Relaxed structures: amorphous SiO2/HfO2 with an oxide layer of 75% Al and 25% Be

Each slab has the added oxide between SiO2 below and HfO2 above. Learned potentials melted, quenched and relaxed it. DFT then relaxed only its middle, for up to 12 steps.

A slab (Al6Be2Hf24O107Si24), relaxed in r2SCAN:
163
Lattice="10.5 0 0 0 10.5 0 0 0 28" pbc="T T F"
O 5.556 5.339 5.122
O 2.915 6.08 5.148
O 4.749 7.971 5.242
O 3.831 10.454 5.161
O 6.627 9.704 5.265
O 1.243 9.675 5.396
Si 4.431 6.442 5.627
O 7.293 3.114 5.674
O 9.223 9.119 5.664
Si 5.069 9.499 5.701
O 1.045 4.351 5.782
O 0.517 7.113 5.781
Si 2.395 0.167 5.959
O 1.891 1.73 6.014
Si 1.555 5.878 6.038
O 9.864 2.401 6.085
Si 6.113 4.17 6.12
Si 0.204 8.68 6.172
Si 7.862 9.688 6.342
Si 0.844 2.901 6.519
O 4.822 3.277 6.592
Si 8.362 2.306 6.651
O 8.015 0.734 6.83
O 4.457 6.346 7.241
O 5.171 9.845 7.3
O 2.683 10.059 7.446
O 6.718 4.893 7.459
O 1.917 5.953 7.619
O 7.599 8.615 7.557
O 0.293 8.938 7.779
O 8.348 3.036 8.122
O 0.941 3.118 8.132
Si 4.509 2.993 8.172
Si 3.371 5.82 8.304
Si 4.021 10.445 8.281
O 3.85 1.557 8.371
Si 7.117 3.914 8.702
O 3.652 4.265 8.721
O 8.868 6.712 8.793
Si 8.172 8.175 8.985
O 5.876 2.957 9.054
Si 0.356 8.915 9.382
Si 0.544 3.343 9.743
O 3.353 6.659 9.698
O 9.286 9.131 9.719
O 4.026 9.84 9.734
O 10.313 4.798 9.869
O 1.305 10.11 9.905
O 7.641 4.713 9.982
Si 8.975 5.65 10.025
O 0.92 7.541 10.091
O 7.044 8.069 10.15
O 10.062 2.321 10.641
O 1.902 3.357 10.583
Si 2.728 10.053 10.707
Si 2.35 7.239 10.827
O 8.791 6.499 11.408
O 2.781 8.65 11.49
O 2.888 0.831 11.575
Si 7.595 7.595 11.604
Al 2.212 2.356 11.935
O 2.419 6.341 12.194
Si 9.74 2.1 12.255
O 6.284 6.879 12.269
O 9.285 0.568 12.55
O 8.103 8.745 12.577
O 8.555 3.079 12.773
O 0.733 2.263 13.021
O 3.286 2.812 13.201
Si 8.936 9.801 13.494
Si 2.992 6.768 13.659
O 4.452 5.776 13.783
Si 6.01 6.49 13.78
O 3.531 8.233 14.014
O 10.312 9.101 14.038
Al 7.539 3.542 14.109
Al 4.264 3.908 14.093
Be 3.9 9.748 14.217
O 2.59 0.089 14.294
O 5.776 2.928 14.339
O 6.907 5.258 14.355
O 7.961 10.174 14.737
O 1.937 6.385 14.795
O 5.261 10.304 14.831
O 6.343 7.598 14.877
Hf 1.985 2.1 14.984
O 3.064 3.948 15.307
Hf 1.345 9.352 15.254
Al 5.353 1.534 15.372
Al 6.662 9.227 15.543
O 8.373 3.368 15.552
O 0.772 3.454 15.95
Al 1.773 5.006 15.929
Be 6.898 5.785 15.942
O 0.687 0.608 15.963
O 3.688 1.562 16.093
O 8.197 5.733 16.76
O 2.961 8.878 16.795
O 6.102 1.408 16.948
O 0.283 5.759 16.917
O 5.65 5.826 16.88
O 8.123 8.878 16.926
O 0.281 8.739 16.979
Hf 9.497 3.852 17.065
O 5.544 8.935 17.074
O 2.839 5.51 17.317
Hf 9.506 0.078 17.404
Hf 4.222 0.104 17.487
Hf 4.08 7.152 17.509
Hf 9.344 7.24 17.489
O 9.007 1.936 17.575
O 8.004 3.886 18.579
O 2.771 0.124 18.723
Hf 7.061 2.033 18.658
Hf 6.662 5.358 18.671
Hf 1.383 5.607 18.747
Hf 6.825 8.947 18.73
Hf 1.608 9.068 18.698
O 7.937 0.111 18.81
O 0.219 4.02 18.942
O 7.922 7.185 18.906
O 2.717 7.36 18.966
O 0.048 10.373 19.032
O 5.426 0.124 19.121
O 5.577 3.681 19.1
O 0.114 7.201 19.109
O 5.346 7.196 19.093
O 1.338 1.955 20.778
O 6.588 1.955 20.776
O 1.339 5.456 20.78
O 6.589 5.457 20.778
O 1.342 8.95 20.783
O 6.59 8.953 20.779
O 4.061 1.963 20.972
O 9.311 1.954 20.97
O 4.06 5.466 20.974
O 9.312 5.458 20.974
O 4.061 8.961 20.974
O 9.313 8.955 20.973
Hf 5.176 0.211 21.26
Hf 10.427 0.206 21.261
Hf 5.176 3.714 21.26
Hf 10.426 3.707 21.261
Hf 5.179 7.212 21.262
Hf 10.43 7.207 21.265
Hf 2.591 1.962 22.362
Hf 7.839 1.955 22.361
Hf 2.591 5.462 22.366
Hf 7.841 5.456 22.363
Hf 2.594 8.96 22.367
Hf 7.842 8.955 22.363
O 1.295 0.211 22.736
O 6.544 0.209 22.735
O 1.295 3.712 22.736
O 6.545 3.71 22.734
O 1.3 7.206 22.741
O 6.549 7.207 22.736
O 3.737 0.213 22.785
O 8.986 0.205 22.785
O 3.737 3.713 22.786
O 8.986 3.704 22.784
O 3.743 7.214 22.793
O 8.991 7.207 22.791

A slab (Al6Be2Hf24O107Si24), relaxed in r2SCAN:
163
Lattice="10.5 0 0 0 10.5 0 0 0 28" pbc="T T F"
O 7.792 6.409 5.23
O 9.318 0.576 5.343
O 5.131 6.697 5.338
O 4.4 3.028 5.42
O 6.5 4.325 5.383
O 0.735 9.336 5.367
O 9.634 3.344 5.514
O 1.735 3.892 5.605
O 2.828 7.731 5.627
O 7.236 1.981 5.668
O 10.344 5.91 5.721
Si 6.416 5.857 5.804
Si 8.843 1.992 6.004
Si 5.953 2.95 5.985
O 9.013 8.357 5.983
Si 0.259 4.372 6.124
Si 9.833 9.723 6.08
Si 9.035 6.769 6.185
Si 2.049 9.017 6.225
Si 3.193 3.701 6.333
O 2.794 10.474 6.332
Si 3.943 6.858 6.44
O 3.531 5.275 6.814
O 6.294 5.914 7.434
O 3.059 2.506 7.455
O 9.304 1.963 7.573
O 5.747 2.725 7.574
Si 2.815 0.906 7.685
O 4.352 7.884 7.677
O 1.593 8.544 7.707
O 9.842 10.011 7.68
O 0.318 4.396 7.752
O 8.743 6.346 7.758
Si 10.226 0.905 8.407
O 1.346 0.961 8.376
Si 7.461 5.685 8.536
O 3.918 0.04 8.57
Si 4.336 8.984 8.844
O 7.516 4.09 8.853
Si 6.419 2.881 9.067
Si 0.678 4.919 9.249
O 1.423 6.405 9.245
Si 1.702 8.03 9.268
O 5.875 9.236 9.269
O 6.937 1.354 9.478
O 7.132 6.684 9.77
O 3.218 8.348 9.842
O 1.477 3.604 9.906
O 9.83 0.792 9.95
O 9.811 5.186 10.099
O 5.467 3.517 10.24
O 0.768 9.005 10.183
Si 6.495 10.432 10.206
O 7.71 9.406 10.85
Si 0.301 10.391 10.941
Si 7.384 7.701 11.008
O 1.535 0.99 11.174
Si 1.857 2.607 11.159
O 5.414 0.336 11.272
O 3.529 2.331 11.348
Si 4.519 3.736 11.552
O 3.489 4.961 11.649
Si 9.674 5.779 11.619
O 8.734 7.116 11.697
O 6.08 7.696 11.94
O 0.653 6.105 12.127
Al 4.062 0.693 12.196
O 9.986 10.08 12.25
Be 8.483 10.08 12.306
O 1.441 3.36 12.485
O 8.977 4.581 12.477
O 3.516 9.632 12.898
O 5.197 3.65 13.014
Hf 2.037 5.144 13.145
O 7.498 0.148 13.227
Hf 4.894 7.902 13.492
O 4.198 1.364 13.841
O 3.21 6.868 13.754
Si 8.959 3.951 13.958
O 7.699 3.002 14.245
O 10.33 3.208 14.369
Al 7.737 1.219 14.531
O 1.503 1.1 14.553
O 6.004 6.662 14.674
Hf 4.538 3.061 14.836
O 0.918 6.081 14.837
Hf 3.073 10.402 14.761
O 2.877 4.157 14.928
O 8.834 5.223 15.005
O 4.923 9.181 15.012
Si 0.161 1.781 15.092
Al 2.126 7.287 15.093
O 9.329 0.927 15.212
O 1.752 8.987 15.22
O 6.488 1.001 15.787
Hf 6.932 5.46 15.819
O 5.738 3.908 16.213
Al 10.103 6.073 16.18
O 0.618 2.282 16.617
O 3.57 2.281 16.604
O 2.963 7.327 16.645
O 10.449 7.794 16.698
Hf 5.778 9.951 16.662
Hf 2.03 3.897 16.923
O 7.426 8.83 16.945
O 3.583 10.181 16.898
O 8.313 6.275 17.093
O 0.51 5.003 17.224
Al 9.184 8.822 17.33
Hf 1.613 9.089 17.346
O 10.231 10.188 17.564
Be 5.153 4.296 17.734
O 5.829 5.826 17.748
O 3.582 4.829 17.884
Hf 3.583 1.293 18.333
Hf 3.768 6.79 18.346
O 5.645 0.611 18.368
Hf 0.131 1.471 18.4
Hf 7.145 7.253 18.432
O 1.865 0.257 18.591
O 8.662 2.174 18.611
Al 6.889 1.871 18.718
O 5.312 8.17 18.733
O 1.908 2.781 18.768
O 5.571 3.119 18.795
O 2.14 7.999 18.886
O 8.816 8.249 18.946
O 0.139 1.671 20.51
O 3.636 1.672 20.51
O 7.137 1.673 20.512
O 0.139 6.923 20.502
O 3.639 6.924 20.502
O 7.14 6.924 20.504
O 0.139 4.198 20.7
O 3.636 4.198 20.697
O 7.138 4.2 20.7
O 0.139 9.45 20.7
O 3.644 9.451 20.699
O 7.142 9.452 20.696
Hf 1.887 3.081 20.992
Hf 5.386 3.084 20.989
Hf 8.887 3.083 20.991
Hf 1.891 8.335 20.983
Hf 5.392 8.335 20.983
Hf 8.889 8.335 20.985
Hf 0.139 0.418 22.094
Hf 3.641 0.418 22.093
Hf 7.141 0.419 22.093
Hf 0.14 5.671 22.087
Hf 3.638 5.671 22.085
Hf 7.139 5.671 22.087
O 1.887 1.711 22.468
O 5.384 1.716 22.466
O 8.891 1.714 22.466
O 1.889 4.521 22.517
O 5.387 4.526 22.511
O 8.888 4.523 22.515
O 1.887 6.964 22.455
O 5.389 6.966 22.457
O 8.892 6.964 22.459
O 1.892 9.769 22.513
O 5.394 9.772 22.515
O 8.887 9.77 22.518

A slab (Al6Be2Hf24O107Si24), relaxed in r2SCAN:
163
Lattice="10.5 0 0 0 10.5 0 0 0 28" pbc="T T F"
O 3.676 7.601 5.126
O 5.307 5.463 5.341
O 3.082 10.198 5.259
O 2.122 2.226 5.422
O 2.661 4.949 5.416
O 0.123 4.007 5.617
O 5.762 9.239 5.632
Si 3.829 6.07 5.723
Si 4.127 9.036 5.805
O 0.396 0.261 5.85
O 7.866 4.524 5.874
O 7.292 7.121 5.866
O 8.358 9.813 5.929
Si 1.979 0.696 5.998
O 8.884 2.026 5.975
Si 1.704 3.715 5.979
Si 6.698 5.622 6.222
Si 9.169 3.607 6.3
Si 7.172 8.71 6.298
Si 9.377 0.523 6.428
O 3.804 6.419 7.305
O 4.008 9.13 7.421
O 2.336 0.606 7.593
O 1.901 3.538 7.581
O 6.119 5.39 7.773
O 9.402 3.874 7.885
O 7.287 8.563 7.932
O 9.405 0.626 8.055
O 8.967 6.445 8.168
Si 3.455 10.267 8.417
Si 4.685 5.792 8.496
Si 9.754 5.168 8.79
O 0.86 5.498 8.842
Si 8.414 7.812 8.843
O 4.608 0.813 8.939
Si 2.02 4.309 8.981
O 9.703 8.791 9.099
O 3.607 4.742 9.198
O 4.882 7.066 9.515
Si 9.716 10.395 9.466
O 3.159 9.281 9.7
O 0.533 0.695 10.039
O 1.58 3.224 10.109
O 7.702 7.209 10.191
O 9.221 5.037 10.291
Si 4.406 8.388 10.345
Si 5.218 0.656 10.439
O 5.575 9.562 10.548
O 6.339 1.858 10.578
O 8.582 10.44 10.645
O 6.727 4.643 10.781
Si 0.761 2.067 10.913
Si 7.95 5.789 10.969
O 9.767 2.617 11.321
Si 6.471 3.212 11.475
O 4.144 0.981 11.66
O 3.945 7.833 11.781
O 10.315 9.194 12.115
Si 8.84 9.934 12.185
O 1.45 1.816 12.338
O 5.13 3.275 12.43
O 8.252 6.064 12.477
O 7.589 2.984 12.673
Si 9.114 2.362 12.778
O 7.701 9.058 12.846
Si 4.402 1.869 12.975
O 8.966 0.793 13.081
O 2.367 9.338 13.221
Si 3.709 8.39 13.292
Si 0.817 8.899 13.348
O 0.837 7.342 13.814
O 4.998 9.247 13.754
O 5.658 1.34 13.877
Al 1.366 2.599 13.885
O 9.952 3.012 14.023
O 1.962 4.285 13.986
Al 6.596 8.523 14.046
O 3.38 2.307 14.16
Al 8.155 6.132 14.178
O 6.348 6.798 14.261
O 3.526 7.131 14.294
Al 1.16 5.717 14.441
O 0.061 9.559 14.626
Hf 6.234 3.343 14.71
O 4.66 4.59 14.688
O 9.913 5.551 14.663
O 7.751 4.495 14.778
Be 3.243 3.949 14.886
Al 4.851 6.299 15.069
Be 9.33 4.2 15.159
Al 6.066 0.398 15.322
O 8.495 7.516 15.258
O 1.365 1.656 15.374
O 7.263 1.717 15.648
O 6.692 9.308 15.689
Hf -0.001 7.617 15.9
O 1.393 6.074 16.17
Hf 0.398 0.224 16.284
O 4.803 0.628 16.506
O 2.87 3.78 16.48
O 1.401 8.895 16.594
Hf 3.15 1.826 16.768
O 6.082 3.638 16.787
O 9.199 4.116 16.814
O 5.037 6.35 16.804
O 9.244 9.413 16.894
Hf 7.689 8.04 17.098
Hf 7.883 2.662 17.334
O 9.615 1.426 17.43
O 1.913 0.556 17.612
O 9.603 7.028 17.605
Hf 2.187 5.25 18.015
Hf 5.68 5.116 18.19
O 7.287 6.422 18.218
O 2.374 7.119 18.384
Hf 9.14 5.326 18.489
Hf 2.122 9.035 18.468
Hf 5.301 0.493 18.612
O 7.235 1.233 18.574
O 4.052 1.914 18.562
Hf 8.963 10.456 18.633
O 7.361 9.204 18.811
O 7.517 4.01 18.945
O 0.479 4.545 18.897
O 3.893 4.597 18.922
O 4.04 9.463 18.975
O 0.238 9.451 19.079
O 5.637 0.182 20.648
O 2.137 0.179 20.654
O 9.128 0.181 20.651
O 2.139 5.43 20.658
O 5.641 5.433 20.66
O 9.13 5.431 20.662
O 2.141 2.902 20.847
O 9.136 2.905 20.85
O 2.14 8.152 20.85
O 9.139 8.151 20.85
O 5.638 2.904 20.852
O 5.643 8.151 20.853
Hf 0.389 4.018 21.139
Hf 3.89 4.018 21.141
Hf 7.387 4.021 21.144
Hf 0.388 9.266 21.135
Hf 3.892 9.265 21.134
Hf 7.389 9.267 21.134
Hf 2.139 1.429 22.237
Hf 5.637 1.427 22.237
Hf 9.135 1.431 22.236
Hf 2.14 6.681 22.242
Hf 5.641 6.68 22.247
Hf 9.138 6.682 22.246
O 0.381 0.134 22.607
O 3.891 0.131 22.607
O 7.384 0.134 22.608
O 0.39 5.384 22.614
O 3.889 5.384 22.616
O 7.386 5.384 22.624
O 0.39 2.574 22.659
O 3.886 2.574 22.666
O 7.387 2.576 22.666
O 0.39 7.827 22.664
O 3.89 7.826 22.664
O 7.392 7.829 22.668

A slab (Al6Be2Hf24O107Si24), relaxed in r2SCAN:
163
Lattice="10.5 0 0 0 10.5 0 0 0 28" pbc="T T F"
O 2.317 4.683 5.114
O 4.77 3.497 5.308
O 10.159 4.002 5.277
O 4.715 6.122 5.385
O 7.372 3.883 5.667
Si 3.841 4.795 5.707
O 1.594 2.268 5.888
Si 1.159 3.825 5.903
O 6.919 7.622 5.919
O 6.469 1.469 6.14
Si 6.066 3.047 6.191
Si 8.874 3.632 6.228
O 2.811 0.039 6.261
O 8.157 9.908 6.261
Si 5.41 7.195 6.395
O 8.982 2.022 6.522
O 4.389 8.449 6.463
O 9.612 7.793 6.675
Si 7.846 0.887 6.817
Si 8.081 8.376 6.802
Si 2.26 1.358 7.037
Si 3.17 9.232 7.154
O 3.602 4.779 7.306
O 1.856 8.238 7.32
O 1.033 4.197 7.49
O 8.996 4.578 7.551
O 3.384 2.216 7.849
O 5.712 3.369 7.763
Si 0.318 7.854 7.796
O 5.585 6.609 7.91
O 1.217 0.791 8.14
Si 4.162 3.597 8.248
O 7.768 0.681 8.403
Si 10.361 4.846 8.404
O 7.567 8.204 8.362
O 3.718 9.927 8.53
O 0.245 6.421 8.569
O 10.392 9.069 8.772
Si 6.377 7.43 9.078
Si 0.391 0.04 9.346
O 5.663 8.698 9.751
O 9.671 0.936 9.948
O 4.264 3.542 9.85
O 10.494 4.273 9.912
Si 4.468 9.735 9.909
Si 8.026 0.959 9.996
O 6.754 6.425 10.266
O 7.13 2.233 10.426
O 4.799 0.673 10.477
Al 5.404 2.301 10.683
O 1.307 10.266 10.692
O 3.459 8.765 10.758
O 2.437 5.238 10.864
Be 3.27 3.585 11.191
Si 1.026 4.396 11.183
O 7.64 10.342 11.173
O 1.813 3.042 11.535
O 1.486 7.682 11.603
Si 2.109 9.188 11.555
Al 2.995 6.67 11.694
Si 6.262 6.644 11.81
O 4.668 6.552 11.949
O 4.556 2.969 12.092
O 6.794 8.107 12.31
O 0.214 5.195 12.404
Si 7.013 9.678 12.505
O 6.818 5.453 12.691
O 2.82 9.54 12.994
O 5.535 10.319 12.971
Al 0.718 6.854 13.203
O 10.304 8.352 13.275
O 2.494 6.496 13.445
Si 4.045 10.343 13.701
O 0.367 0.436 13.82
Al 4.318 2.678 13.774
O 8.15 9.833 13.771
Be 10.162 4.698 13.873
O 3.257 1.272 13.98
Si 9.875 9.681 14.015
O 8.637 4.279 14.343
Al 7.309 5.412 14.31
O 3.311 3.905 14.404
O 0.42 3.54 14.732
Hf 3.841 5.748 14.697
O 0.209 6.006 14.748
O 7.758 6.991 14.823
O 5.644 2.367 14.864
O 4.857 7.449 14.902
Hf 1.306 1.743 15.063
O 4.403 9.954 15.222
O 5.927 4.894 15.398
O 9.798 9.336 15.638
Al 9.093 3.238 15.665
O 9.812 1.649 15.817
Hf 7.95 8.524 15.858
Si 4.655 8.574 15.993
Si 5.931 3.365 16.079
Hf 0.911 4.971 16.305
O 2.784 5.886 16.353
O 7.474 3.084 16.628
O 1.512 0.397 16.712
O 1.959 3.19 16.776
O 6.065 8.56 16.856
O 3.415 8.494 17.03
O 9.678 4.201 17.125
O 7.919 10.392 17.088
Hf 9.936 0.323 17.348
O 4.9 3.328 17.336
O 8.392 7.256 17.442
O 0.736 6.534 17.757
O 4.657 0.284 17.956
O 4.762 6.339 18.17
Hf 2.794 10.291 18.204
Hf 3.178 3.295 18.342
Hf 2.851 6.859 18.257
Hf 6.564 6.831 18.428
Hf 6.501 10.463 18.445
Hf 8.448 3.245 18.544
O 10.156 9.189 18.542
O 9.774 1.823 18.579
Hf 9.847 7.377 18.798
O 2.379 1.608 19.039
O 2.354 4.994 19.022
O 7.467 5.142 19.047
O 7.11 1.751 19.08
O 2.17 8.59 19.117
O 6.983 8.634 19.185
O 3.444 3.394 20.694
O 8.695 3.391 20.697
O 3.44 6.901 20.692
O 8.692 6.89 20.696
O 3.446 10.392 20.69
O 8.697 10.385 20.698
O 0.919 3.394 20.886
O 6.171 3.392 20.891
O 0.915 6.894 20.886
O 6.167 6.892 20.888
O 0.92 10.393 20.885
O 6.172 10.392 20.891
Hf 2.037 1.643 21.175
Hf 7.287 1.641 21.184
Hf 2.033 5.146 21.177
Hf 7.284 5.144 21.182
Hf 2.036 8.644 21.174
Hf 7.285 8.642 21.181
Hf 4.699 3.391 22.278
Hf 9.951 3.391 22.279
Hf 4.696 6.893 22.276
Hf 9.949 6.892 22.278
Hf 4.699 10.391 22.276
Hf 9.954 10.389 22.277
O 3.408 1.644 22.647
O 3.404 5.147 22.647
O 3.407 8.648 22.648
O 0.6 1.641 22.699
O 5.848 1.641 22.704
O 8.66 1.644 22.653
O 0.598 5.143 22.701
O 5.845 5.143 22.704
O 8.658 5.144 22.652
O 0.6 8.642 22.701
O 5.847 8.64 22.704
O 8.658 8.641 22.654

A slab (Al6Be2Hf24O107Si24), relaxed in r2SCAN:
163
Lattice="10.5 0 0 0 10.5 0 0 0 29" pbc="T T F"
O 1.498 8.148 5.491
O 4.139 8.991 5.621
O 9.318 9.075 5.593
O 3.448 6.298 5.911
O 6.758 9.815 5.861
Si 2.994 7.885 6.094
Si 0.307 8.926 6.282
O 0.81 10.486 6.386
Si 5.265 9.789 6.547
Si 8.231 9.89 6.519
O 5.073 0.924 6.721
O 8.931 0.849 6.911
O 4.364 3.748 6.952
O 0.397 2.699 7.163
Si 3.603 5.219 7.172
Si 0.012 1.104 7.274
Si 4.455 2.186 7.559
O 2.082 4.79 7.603
O 2.825 8.132 7.702
O 10.45 8.149 7.701
O 2.952 1.601 7.757
O 5.263 8.869 7.925
O 8.076 9.159 7.952
Si 1.056 3.74 8.272
O 4.382 6.175 8.28
O 8.307 6.559 8.372
Si 9.045 8.014 8.53
Si 4.171 7.804 8.56
O 0.596 0.721 8.772
O 5.297 2.321 8.957
Si 2.056 1.378 9.09
O 6.665 4.502 9.073
O 10.365 4.466 9.079
O 1.805 2.943 9.469
Si 7.514 5.787 9.528
Si 5.791 3.504 9.976
O 6.397 6.795 10.064
O 9.178 8.394 10.128
O 4.048 7.553 10.194
O 2.63 0.734 10.448
O 4.793 4.66 10.631
Si 10.087 4.905 10.617
O 8.571 5.448 10.697
Si 5.024 6.32 10.8
O 7.914 0.144 10.919
O 6.636 2.634 11.032
O 0.696 5.996 11.041
Si 8.532 9.207 11.385
O 10.137 3.735 11.705
Si 7.203 1.329 11.823
Si 2.06 1.169 11.927
O 0.437 1.356 11.948
O 7.338 8.378 12.127
O 2.701 2.559 12.422
O 2.854 5.187 12.351
Si 1.512 6.113 12.444
O 5.387 6.517 12.366
Si 9.944 2.444 12.614
O 9.641 9.388 12.615
O 6.05 0.675 12.716
O 8.442 1.915 12.708
O 1.868 7.649 12.713
O 2.294 10.439 12.918
Si 6.314 7.605 13.121
Si 3.224 3.862 13.227
O 4.758 3.526 13.671
O 0.559 5.638 13.661
Hf 1.066 9.119 13.698
O 5.221 8.639 13.766
Be 8.915 9.237 14.037
O 10.338 2.801 14.187
O 7.264 6.923 14.268
Hf 6.05 0.071 14.607
O 2.511 4.113 14.666
O 7.838 9.998 14.693
O 9.655 8.085 14.777
O 0.459 0.194 15.049
O 3.969 1.343 15.1
Si 4.978 2.691 15.07
Al 4.076 8.193 15.139
O 6.381 1.952 15.21
O 2.518 9.078 15.168
Hf 0.399 4.57 15.256
Si 8.51 7.026 15.328
O 4.026 6.542 15.474
Al 10.235 1.679 15.637
O 9.215 5.622 15.674
Hf 2.35 0.55 15.939
Al 3.417 5.075 16.107
O 5.165 9.208 16.148
O 4.635 3.675 16.304
O 1.254 2.249 16.465
O 8.939 2.277 16.555
O 1.669 5.074 16.695
O 7.828 7.703 16.701
Al 6.176 8.391 17.297
O 2.654 10.393 17.748
O 6.756 4.686 17.822
O 10.476 9.962 17.948
O 3.735 5.126 17.979
Hf 8.272 3.329 18.06
O 10.168 4.281 18.074
O 7.084 9.694 18.059
Al 5.083 3.73 18.242
Hf 1.883 3.778 18.312
Be 3.914 6.709 18.282
O 2.892 7.763 18.261
Hf 8.933 8.634 18.325
O 6.332 2.279 18.449
O 5.51 7.19 18.407
Al 1.579 8.812 18.466
O 3.636 2.596 18.592
O 0.215 7.544 18.6
Hf 6.855 0.653 19.437
O 8.685 1.838 19.372
O 1.334 2.024 19.389
O 8.381 7.076 19.416
Hf 10.345 0.747 19.541
Hf 3.181 0.847 19.468
Hf 6.685 5.85 19.466
Hf 10.145 5.78 19.472
O 4.985 10.475 19.849
O 8.43 4.608 19.929
O 1.417 4.82 19.913
O 5.285 4.501 19.954
O 1.569 9.89 19.971
O 8.671 9.859 19.968
O 3.269 0.63 21.599
O 6.789 0.632 21.604
O 10.284 0.637 21.605
O 3.285 5.882 21.603
O 6.767 5.885 21.605
O 10.286 5.886 21.6
O 3.278 3.353 21.786
O 6.774 3.359 21.792
O 10.279 3.363 21.802
O 3.282 8.605 21.794
O 6.786 8.609 21.802
O 10.284 8.609 21.792
Hf 1.532 4.476 22.083
Hf 5.024 4.479 22.087
Hf 8.527 4.474 22.085
Hf 1.533 9.727 22.085
Hf 5.032 9.72 22.084
Hf 8.536 9.728 22.091
Hf 3.276 1.889 23.18
Hf 6.777 1.892 23.183
Hf 10.28 1.89 23.188
Hf 3.281 7.139 23.187
Hf 6.78 7.138 23.189
Hf 10.284 7.143 23.183
O 5.027 0.598 23.547
O 1.528 0.599 23.56
O 8.534 0.6 23.562
O 1.533 3.041 23.611
O 5.024 3.039 23.611
O 8.522 3.04 23.61
O 1.533 5.849 23.554
O 5.026 5.847 23.565
O 8.529 5.849 23.551
O 1.531 8.291 23.613
O 5.031 8.289 23.614
O 8.536 8.289 23.614

A slab (Al6Be2Hf24O107Si24), relaxed in r2SCAN:
163
Lattice="10.5 0 0 0 10.5 0 0 0 28" pbc="T T F"
O 9.98 6.447 5.09
O 8.835 9.25 5.111
O 1.002 4.284 5.436
O 8.344 1.584 5.517
Si 9.176 7.733 5.728
O 8.813 4.104 5.831
O 4.013 0.08 5.892
O 3.7 4.014 5.853
Si 10.143 5.045 5.93
O 7.734 7.048 5.921
O 5.351 8.254 5.884
Si 8.335 0.041 6.04
O 2.123 1.965 5.957
O 6.27 3.27 6.102
Si 2.203 3.553 6.262
O 1.362 9.98 6.315
Si 7.845 2.907 6.353
O 6.756 10.362 6.379
Si 2.582 0.539 6.544
O 5.545 5.747 6.472
Si 5.262 9.753 6.508
Si 6.294 7.138 6.601
Si 5.084 4.227 6.67
O 10.095 8.07 7.025
O 9.394 0.018 7.295
Si 0.196 9.522 7.381
O 10.331 5.324 7.533
O 1.98 3.914 7.85
O 7.871 2.614 7.968
O 2.798 0.661 8.143
O 6.611 7.559 8.149
O 4.989 9.603 8.095
O 4.756 4.007 8.239
Si 0.583 4.335 8.579
O 10.26 2.956 8.752
O 0.914 9.46 8.829
Si 6.111 8.842 8.986
O 7.307 9.881 9.25
Si 8.764 2.653 9.322
Si 2.13 10.373 9.452
Si 4.505 4.76 9.638
O 3.371 5.99 9.683
O 0.879 5.106 9.956
O 8.905 1.216 10.088
O 3.163 9.361 10.22
O 8.214 3.747 10.34
O 5.869 5.197 10.314
O 5.559 8.389 10.415
O 3.805 3.554 10.537
Si 8.286 10.286 10.452
O 1.55 0.791 10.619
Si 2.027 6.055 10.626
O 9.287 9.052 10.74
Be 7.096 4.552 10.899
O 1.257 7.397 11.073
Si 4.304 8.944 11.27
Be 1.358 1.392 11.929
Si 3.103 3.852 11.926
O 7.463 10.432 11.87
O 2.44 5.306 12.024
Hf 10.049 7.771 11.973
O 4.795 10.306 12.079
O 6.014 2.115 12.188
O 1.971 2.792 12.317
O 8.857 6.166 12.411
O 4.018 7.814 12.367
Si 6.143 0.537 12.54
O 6.857 4.578 12.605
Si 5.856 3.41 13.111
O 4.249 3.859 13.117
O 0.618 1.166 13.361
O 9.635 8.996 13.519
O 10.189 3.973 13.6
Si 9.691 5.467 13.696
Al 7.118 6.062 13.674
O 6.816 7.854 13.651
Al 0.99 2.875 13.846
O 0.353 6.605 13.831
Al 4.964 7.582 13.801
O 6.437 0.387 14.167
Al 0.249 10.181 14.248
O 5.401 5.926 14.367
O 1.841 9.541 14.643
O 5.993 3.091 14.669
O 8.489 5.714 14.813
Hf 7.809 9.34 14.827
O 4.527 8.819 14.881
O 2.252 3.224 15.026
O 2.777 6.176 15.136
Hf 3.92 4.643 15.216
O 9.401 0.099 15.323
Al 1.166 6.702 15.418
Si 3.281 9.656 15.402
O 3.739 0.742 15.566
Hf 5.852 1.529 15.948
O 0.32 5.382 16.255
O 7.833 8.034 16.388
O 0.152 2.506 16.508
O 4.317 2.896 16.535
O 0.222 7.823 16.474
O 7.111 10.416 16.537
Hf 2.154 1.821 16.719
O 7.553 2.425 16.706
Hf 9.063 6.351 16.934
O 3.074 9.232 16.936
Hf 9.237 1.082 17.143
O 4.451 5.407 17.123
O 7.157 5.452 17.183
O 0.791 0.228 17.398
Al 0.385 4.042 17.386
O 2.072 3.661 17.852
Si 5.786 5.917 17.915
O 9.352 4.625 18.085
Hf 0.372 8.857 18.212
Hf 7.252 9.017 18.186
Hf 4.155 3.578 18.416
Hf 7.55 3.575 18.384
O 9.03 9.973 18.367
O 3.008 1.364 18.491
O 5.509 9.959 18.504
O 5.894 7.36 18.608
O 5.724 2.313 18.748
O 9.195 7.435 18.675
Hf 3.61 9.826 18.708
O 8.977 2.168 18.844
O 2.134 8.173 18.921
O 5.739 4.781 19.075
O 0.42 3.425 20.451
O 3.918 3.424 20.455
O 7.423 3.428 20.457
O 0.424 8.675 20.464
O 3.933 8.678 20.462
O 7.429 8.679 20.467
O 0.425 0.901 20.646
O 0.424 6.154 20.65
O 3.924 6.154 20.649
O 3.924 0.902 20.652
O 7.425 0.905 20.658
O 7.424 6.155 20.657
Hf 2.173 2.019 20.936
Hf 5.673 2.02 20.943
Hf 9.176 2.02 20.939
Hf 2.175 7.27 20.945
Hf 5.676 7.271 20.949
Hf 9.176 7.274 20.95
Hf 0.422 4.684 22.034
Hf 3.921 4.684 22.036
Hf 7.423 4.685 22.041
Hf 0.426 9.938 22.042
Hf 3.926 9.936 22.044
Hf 7.426 9.937 22.048
O 2.171 3.395 22.405
O 5.672 3.394 22.41
O 9.173 3.396 22.408
O 2.178 8.646 22.413
O 5.676 8.648 22.418
O 9.176 8.647 22.422
O 2.173 0.588 22.467
O 5.673 0.587 22.472
O 9.179 0.588 22.469
O 2.173 5.834 22.465
O 5.67 5.834 22.472
O 9.175 5.835 22.47
